Relaxed point defects in ScMnCoSi2 (I-4m2)

Each is one defect in a periodic cell, named by the atoms that it adds and removes. Nearby atoms may have rearranged, and its site needn't be the most stable one. Unless it was free, the lattice is the bulk crystal's, which may come from another functional.

One interstitial H atom (Co2HMn2Sc2Si4, net moment 8 μB), relaxed in r2SCAN with the lattice free:
11
Lattice="3.7611 3.7477 0.0107 -1.8831 1.8624 -5.1503 -7.5318 7.477 -10.2904" pbc="T T T"
Co -7.534 9.362 -12.945
Mn -5.665 11.269 -12.946
Si -5.676 9.385 -11.558
Sc -7.525 7.49 -10.376
Sc -3.761 7.505 -10.296
Si -5.64 5.616 -9.183
Mn -3.742 5.611 -7.799
Co -1.876 7.462 -7.757
H -1.88 5.949 -7.257
Si -3.729 3.764 -6.347
Si 0.001 3.743 -4.136
